Relaxed structures from a DFT study of gaseous Si(OMe)2(OiPr); name: isopropoxodimethoxosilicon

They can include metastable forms and fragments. An ion may have rearranged or come apart. Learned potentials proposed many of the starting structures.

The neutral form of Si(OMe)2(OiPr) (5 C, 13 H, 3 O and 1 Si atoms, doublet), relaxed in ωB97X-D3(BJ):
22
pbc="F F F"
Si 1.127 -0.207 0.073
C 2.28 2.221 0.414
O 2.099 1.044 -0.36
H 1.32 2.737 0.58
H 2.734 1.992 1.393
H 2.956 2.893 -0.137
C 2.071 -1.737 -1.952
O 0.974 -1.202 -1.225
H 2.68 -0.933 -2.396
H 2.717 -2.357 -1.307
H 1.672 -2.37 -2.759
C -2.357 -0.494 -0.525
C -1.507 -0.404 0.734
C -2.243 0.224 1.908
O -0.346 0.397 0.458
H -3.252 -1.112 -0.346
H -1.778 -0.94 -1.347
H -2.683 0.513 -0.833
H -1.179 -1.422 1.018
H -2.555 1.249 1.653
H -3.14 -0.362 2.162
H -1.592 0.27 2.794

The cation of Si(OMe)2(OiPr) (5 C, 13 H, 3 O and 1 Si atoms, charge +1, singlet), relaxed in ωB97X-D3(BJ):
22
pbc="F F F"
Si 0.826 0.213 -0.145
C 2.5 2.359 0.328
O 2.159 1.033 -0.159
H 1.624 2.836 0.787
H 3.306 2.242 1.062
H 2.852 2.944 -0.531
C 1.877 -2 -1.417
O 0.83 -1.219 -0.778
H 2.819 -1.435 -1.437
H 1.994 -2.926 -0.84
H 1.54 -2.226 -2.436
C -1.821 -0.872 1.578
C -1.849 0.343 0.674
C -2.468 0.107 -0.688
O -0.456 0.83 0.487
H -2.851 -1.183 1.805
H -1.32 -0.646 2.531
H -1.315 -1.72 1.087
H -2.33 1.192 1.178
H -1.972 -0.727 -1.211
H -3.529 -0.158 -0.566
H -2.417 1.013 -1.31

The anion of Si(OMe)2(OiPr) (5 C, 13 H, 3 O and 1 Si atoms, charge -1, singlet), relaxed in ωB97X-D3(BJ):
22
pbc="F F F"
Si -1.428 0.833 -0.111
C -2.714 -1.513 -0.455
O -2.199 -0.38 -1.086
H -1.917 -2.238 -0.187
H -3.43 -2.025 -1.128
H -3.255 -1.264 0.484
C -0.124 1.134 -2.497
O -0.769 1.748 -1.411
H 0.447 1.897 -3.063
H -0.846 0.659 -3.189
H 0.582 0.348 -2.167
C 2.028 0.984 0.656
C 0.843 0.253 1.296
C 1.301 -0.948 2.124
O -0.057 -0.181 0.315
H 2.739 1.354 1.417
H 2.566 0.305 -0.028
H 1.659 1.839 0.067
H 0.336 0.97 1.981
H 0.431 -1.439 2.588
H 1.8 -1.686 1.472
H 2.006 -0.649 2.921

The neutral form of Si(OMe)(OiPr) (4 C, 10 H, 2 O and 1 Si atoms, singlet), relaxed in ωB97X-D3(BJ):
17
pbc="F F F"
Si -1.402 1.123 1.081
C -2.547 -1.413 1.18
O -2.506 -0.023 1.468
H -1.676 -1.727 0.585
H -2.565 -1.977 2.126
H -3.47 -1.638 0.621
C 2.107 0.166 0.296
C 0.887 0.826 -0.333
C 0.841 0.665 -1.846
O -0.292 0.237 0.228
H 3.036 0.597 -0.11
H 2.102 -0.916 0.088
H 2.105 0.309 1.387
H 0.899 1.907 -0.088
H -0.052 1.158 -2.26
H 0.8 -0.403 -2.112
H 1.733 1.109 -2.313

The cation of Si(OMe)(OiPr) (4 C, 10 H, 2 O and 1 Si atoms, charge +1, doublet), relaxed in ωB97X-D3(BJ):
17
pbc="F F F"
Si -0.469 -0.48 0.889
C -1.9 -0.881 3.305
O -1.315 -0.185 2.175
H -1.676 -1.955 3.253
H -1.472 -0.439 4.213
H -2.982 -0.709 3.266
C 2.084 0.462 -1.033
C 0.647 0.86 -1.296
C -0.058 0.047 -2.362
O -0.117 0.746 -0.028
H 2.687 0.635 -1.937
H 2.156 -0.613 -0.786
H 2.519 1.055 -0.215
H 0.573 1.936 -1.513
H -1.109 0.353 -2.468
H -0.01 -1.032 -2.13
H 0.44 0.2 -3.332

The anion of Si(OMe)(OiPr) (4 C, 10 H, 2 O and 1 Si atoms, charge -1, doublet), relaxed in ωB97X-D3(BJ):
17
pbc="F F F"
Si -2.047 -0.019 0.271
C -1.474 0.637 2.823
O -0.974 0.078 1.646
H -1.694 1.72 2.713
H -2.412 0.145 3.159
H -0.729 0.523 3.634
C 1.451 -0.844 -0.297
C 0.381 -0.019 -1.013
C 0.67 0.117 -2.509
O -0.885 -0.614 -0.849
H 2.452 -0.388 -0.408
H 1.48 -1.865 -0.715
H 1.201 -0.91 0.772
H 0.375 0.998 -0.567
H -0.11 0.732 -2.986
H 0.662 -0.878 -2.984
H 1.653 0.587 -2.69
